Relaxed structures: Im-3m Nb(110) on Pnnm PtGe2(010)

9 cells of Nb(110) on 4 of PtGe2(010), with [1-1-1] along [102]; the film is strained by +2.1% and −4.0% in the plane and +1.6% along its normal. The learned potential PET-MAD placed the film on the substrate, for up to three pairs of terminations. DFT then relaxed up to 6 Å on each side of the interface, with the rest of the substrate held and the rest of the film rigid, and the same atoms of each slab alone.

The interface (Ge32Nb45Pt16), relaxed in r2SCAN+rVV10:
93
Lattice="5.8771 5.7588 0 -5.8771 5.7588 0 0 0 35.84" pbc="T T F"
Ge -2.936 4.778 6.847
Ge 0.002 4.778 6.847
Ge 2.941 4.778 6.847
Ge 0.002 10.537 6.847
Pt -1.467 2.918 7.717
Pt 1.472 2.918 7.717
Pt -1.467 8.677 7.717
Pt 1.472 8.677 7.717
Ge 0.007 0.987 8.403
Ge -2.932 6.746 8.403
Ge 0.007 6.746 8.403
Ge 2.945 6.746 8.403
Ge -1.464 3.84 9.986
Ge 1.474 3.84 9.986
Ge -1.464 9.598 9.986
Ge 1.474 9.598 9.986
Pt 0.002 0.008 10.74
Pt -2.936 5.766 10.74
Pt 0.002 5.766 10.74
Pt 2.941 5.766 10.74
Ge -1.465 1.896 11.551
Ge 1.473 1.896 11.551
Ge -1.465 7.655 11.551
Ge 1.473 7.655 11.551
Ge -2.961 4.831 13.042
Ge 0.029 4.824 13.043
Ge 2.993 4.765 13.043
Ge -0.071 10.596 13.102
Pt 1.48 2.905 13.801
Pt -1.47 2.979 13.823
Pt 1.432 8.713 13.794
Pt -1.456 8.549 13.909
Ge 2.97 6.771 14.511
Ge -0.038 1.031 14.711
Ge -2.998 6.699 14.667
Ge 0.088 6.704 14.66
Ge 1.544 3.925 16.015
Ge -1.443 4.236 16.088
Ge 1.253 9.746 16.066
Ge -1.345 9.495 16.308
Pt 3.091 5.673 16.782
Pt -3.221 5.732 17.04
Pt 0.336 5.79 17.081
Pt -0.146 0.323 17.219
Ge -1.628 2.289 17.538
Ge 1.737 7.804 17.482
Ge 1.459 2.181 17.656
Ge -1.44 7.367 17.692
Nb 1.51 4.176 19.508
Nb 3.484 6.053 19.519
Nb -3.115 3.371 19.636
Nb -1.173 5.255 19.558
Nb 0.215 10.455 19.62
Nb -3.645 6.559 19.713
Nb 0.654 7.205 19.745
Nb -0.347 2.106 19.79
Nb -1.824 8.715 19.848
Nb -0.148 0.56 22.02
Nb 1.803 2.514 22.023
Nb -0.8 3.774 22.013
Nb 3.744 4.468 22.017
Nb -3.39 5.038 22.021
Nb 1.151 5.689 21.995
Nb -1.451 6.977 22.047
Nb 3.115 7.617 21.978
Nb 0.501 8.915 22.024
Nb -0.482 2.197 24.368
Nb -3.094 3.477 24.368
Nb 1.477 4.117 24.368
Nb -1.135 5.396 24.368
Nb 3.436 6.036 24.368
Nb -3.747 6.676 24.368
Nb 0.824 7.316 24.368
Nb -1.788 8.596 24.368
Nb 0.171 10.515 24.368
Nb -0.153 0.597 26.74
Nb 1.806 2.516 26.74
Nb -0.806 3.796 26.74
Nb 3.764 4.436 26.74
Nb -3.419 5.076 26.74
Nb 1.153 5.715 26.74
Nb -1.46 6.995 26.74
Nb 3.111 7.635 26.74
Nb 0.499 8.915 26.74
Nb -0.481 2.192 28.995
Nb -3.093 3.472 28.995
Nb 1.478 4.112 28.995
Nb -1.134 5.392 28.995
Nb 3.437 6.032 28.995
Nb -3.746 6.672 28.995
Nb 0.825 7.311 28.995
Nb -1.787 8.591 28.995
Nb 0.172 10.511 28.995

The strained slab of Im-3m Nb(110) alone (Nb45), relaxed in r2SCAN+rVV10:
45
Lattice="5.8771 5.7588 0 -5.8771 5.7588 0 0 0 22.4" pbc="T T F"
Nb -0.505 2.248 6.558
Nb -3.117 3.528 6.558
Nb 1.454 4.168 6.558
Nb -1.158 5.447 6.558
Nb 3.413 6.087 6.558
Nb -3.77 6.727 6.558
Nb 0.801 7.367 6.558
Nb -1.811 8.647 6.558
Nb 0.148 10.566 6.558
Nb -0.179 0.649 8.829
Nb 1.78 2.569 8.829
Nb -0.832 3.848 8.829
Nb 3.739 4.488 8.829
Nb -3.444 5.128 8.829
Nb 1.127 5.768 8.829
Nb -1.485 7.048 8.829
Nb 3.086 7.688 8.829
Nb 0.474 8.967 8.829
Nb -0.505 2.25 11.198
Nb -3.117 3.529 11.198
Nb 1.454 4.169 11.198
Nb -1.158 5.449 11.198
Nb 3.413 6.089 11.198
Nb -3.77 6.729 11.198
Nb 0.801 7.368 11.198
Nb -1.811 8.648 11.198
Nb 0.148 10.568 11.198
Nb -0.177 0.649 13.569
Nb 1.782 2.568 13.569
Nb -0.83 3.848 13.569
Nb 3.741 4.488 13.569
Nb -3.442 5.128 13.569
Nb 1.129 5.768 13.569
Nb -1.483 7.048 13.569
Nb 3.088 7.687 13.569
Nb 0.476 8.967 13.569
Nb -0.504 2.245 15.825
Nb -3.116 3.525 15.825
Nb 1.454 4.164 15.825
Nb -1.157 5.444 15.825
Nb 3.414 6.084 15.825
Nb -3.77 6.724 15.825
Nb 0.801 7.364 15.825
Nb -1.811 8.643 15.825
Nb 0.148 10.563 15.825
